Relaxed structures from a DFT study of the aqueous equilibrium [Ru(H2O)6]³⁺ + C5H10NO2S⁻ ⇌ [Ru(C5H10NO2S)(H2O)3]²⁺ + 3 H2O; ligand, in any protonation state: L-methioninate

They can include metastable forms and fragments. Learned potentials proposed many of the starting structures.

A dissolved species (5 C, 16 H, 1 N, 5 O, 1 Ru and 1 S atoms, charge +2, doublet), relaxed in B3LYP-D4 in a continuum of water:
29
pbc="F F F"
Ru 0.754 -0.362 -0.674
N -0.53 -1.803 0.088
C -1.884 -1.189 0.172
C -2.054 -0.406 1.487
C -1.344 0.943 1.559
S 0.462 0.824 1.313
C 0.885 2.554 1.01
C -2.05 -0.246 -1.022
O -0.933 0.32 -1.437
O -3.138 0.017 -1.508
H -0.555 -2.598 -0.561
H -0.264 -2.202 0.994
H -2.65 -1.973 0.125
H -3.127 -0.205 1.623
H -1.745 -1.06 2.318
H -1.72 1.649 0.805
H -1.477 1.393 2.553
H 0.64 3.118 1.921
H 0.323 2.934 0.148
H 1.965 2.594 0.822
O 2.535 -1.156 0.041
O 1.939 1.111 -1.683
O 1.037 -1.486 -2.454
H 2.562 -1.706 0.843
H 3.355 -0.634 0.006
H 1.46 1.924 -1.92
H 2.747 1.407 -1.229
H 0.936 -2.454 -2.42
H 1.872 -1.31 -2.92

A dissolved species (5 C, 18 H, 1 N, 6 O, 1 Ru and 1 S atoms, charge +2, doublet), relaxed in B3LYP-D4 in a continuum of water:
32
pbc="F F F"
Ru -0.969 -0.532 -0.475
N -0.838 0.653 1.24
C 0.397 1.408 1.565
C 1.631 0.52 1.736
C 2.143 -0.234 0.512
S 1.027 -1.595 0.05
C 1.783 -2.13 -1.502
C 0.509 2.597 0.615
O -0.466 3.167 0.164
O 1.757 2.997 0.418
H -1.056 0.052 2.043
H -1.615 1.323 1.185
H 0.227 1.891 2.544
H 2.447 1.161 2.097
H 1.419 -0.187 2.554
H 3.11 -0.703 0.743
H 2.262 0.417 -0.364
H 1.179 -2.961 -1.889
H 2.801 -2.481 -1.282
H 1.8 -1.299 -2.218
O 0.017 0.717 -1.541
O -2.836 0.449 -0.986
O -2.081 -1.947 0.667
O -1.351 -1.752 -2.177
H 1.766 3.806 -0.129
H -0.56 1.424 -1.875
H -3.572 0.26 -0.379
H -2.783 1.42 -1.033
H -2.959 -1.675 0.983
H -1.677 -2.466 1.383
H -1.285 -2.717 -2.08
H -2.228 -1.583 -2.565

A dissolved species (5 C, 16 H, 1 N, 5 O, 1 Ru and 1 S atoms, charge +2, doublet), relaxed in B3LYP-D4 in a continuum of water:
29
pbc="F F F"
Ru -0.459 0.732 -0.796
N 1.315 -0.304 -0.608
C 1.015 -1.743 -0.359
C 0.71 -2.01 1.124
C -0.665 -1.563 1.618
S -1.081 0.198 1.4
C 0.086 0.99 2.533
C -0.203 -2.097 -1.216
O -1.011 -1.089 -1.414
O -0.424 -3.231 -1.62
H 1.841 -0.208 -1.485
H 1.924 0.068 0.13
H 1.878 -2.35 -0.662
H 1.512 -1.557 1.727
H 0.771 -3.096 1.286
H -1.478 -2.103 1.113
H -0.767 -1.753 2.697
H -0.114 0.594 3.538
H -0.126 2.067 2.516
H 1.126 0.798 2.241
O -0.014 1.203 -2.858
O -2.333 1.562 -1.159
O 0.375 2.557 -0.302
H -0.078 0.422 -3.436
H 0.873 1.571 -3.014
H -2.409 2.171 -1.915
H -2.905 1.903 -0.45
H 0.049 3.123 0.419
H 0.591 3.145 -1.048

A dissolved species (5 C, 16 H, 1 N, 5 O, 1 Ru and 1 S atoms, charge +2, doublet), relaxed in B3LYP-D4 in a continuum of water:
29
pbc="F F F"
Ru 1.006 0.226 0.483
N 0.407 -1.032 -1.03
C -0.371 -0.253 -2.035
C -1.835 -0.077 -1.6
C -2.096 0.95 -0.499
S -1.207 0.715 1.075
C -1.96 -0.808 1.696
C 0.31 1.114 -2.157
O 0.874 1.512 -1.047
O 0.266 1.79 -3.176
H -0.144 -1.83 -0.692
H 1.247 -1.429 -1.468
H -0.343 -0.776 -3
H -2.231 -1.064 -1.319
H -2.407 0.25 -2.482
H -1.829 1.969 -0.815
H -3.162 0.962 -0.23
H -3.034 -0.615 1.826
H -1.505 -1.019 2.673
H -1.796 -1.647 1.009
O 1.216 -1.308 1.852
O 1.718 1.671 1.804
O 3.038 -0.174 -0.132
H 0.85 -1.275 2.753
H 2.099 -1.714 1.914
H 2.628 1.576 2.137
H 1.183 2.051 2.522
H 3.417 0.547 -0.664
H 3.662 -0.314 0.602

A dissolved species with 12 outer waters (5 C, 40 H, 1 N, 17 O, 1 Ru and 1 S atoms, charge +2, doublet), relaxed in B3LYP-D4 in a continuum of water:
65
pbc="F F F"
Ru -0.756 0.527 0.003
N -1.921 -0.929 0.921
C -3.29 -0.379 1.082
C -3.408 0.455 2.372
C -2.758 1.837 2.34
S -0.969 1.788 1.977
C -0.663 3.528 1.6
C -3.607 0.498 -0.133
O -2.569 1.1 -0.671
O -4.751 0.671 -0.531
H -1.943 -1.769 0.33
H -1.536 -1.236 1.823
H -4.02 -1.198 1.129
H -4.477 0.613 2.576
H -3.012 -0.147 3.206
H -3.221 2.488 1.585
H -2.854 2.325 3.321
H -0.896 4.109 2.503
H -1.283 3.849 0.754
H 0.403 3.623 1.357
O 1.015 -0.208 0.713
O 0.333 2.075 -0.983
O -0.583 -0.631 -1.713
H 0.933 -0.566 1.664
H 1.823 0.365 0.569
H 0.16 2.219 -1.953
H 1.305 1.983 -0.85
H -0.801 -1.596 -1.577
H 0.276 -0.602 -2.228
O 0.423 -1.254 2.959
H 0.801 -2.159 3.012
H 0.635 -0.792 3.805
O 0.884 0.155 5.273
H 1.818 0.248 5.517
H 0.576 1.066 5.142
O -0.26 2.587 -3.543
H -1.238 2.389 -3.534
H -0.187 3.539 -3.715
O 2.862 1.416 -0.16
H 3.483 1.962 0.344
H 3.402 0.835 -0.773
O 1.633 -0.735 -3.169
H 1.663 -1.637 -3.523
H 1.511 -0.142 -3.962
O 4.203 -2.747 -0.625
H 4.686 -2.754 0.215
H 3.257 -2.882 -0.376
O -1.035 -3.141 -1.001
H -1.186 -3.835 -1.66
H -0.115 -3.273 -0.661
O 4.026 -0.262 -1.853
H 4.167 -1.122 -1.388
H 3.212 -0.418 -2.388
O 1.505 -2.948 0.014
H 1.354 -1.988 0.132
H 1.491 -3.309 0.93
O 1.429 -3.827 2.66
H 2.28 -4.072 3.057
H 0.831 -4.561 2.871
O 1.164 0.956 -5.197
H 1.95 1.43 -5.509
H 0.649 1.62 -4.674
O -2.853 1.985 -3.27
H -3.131 1.219 -3.794
H -2.819 1.662 -2.339
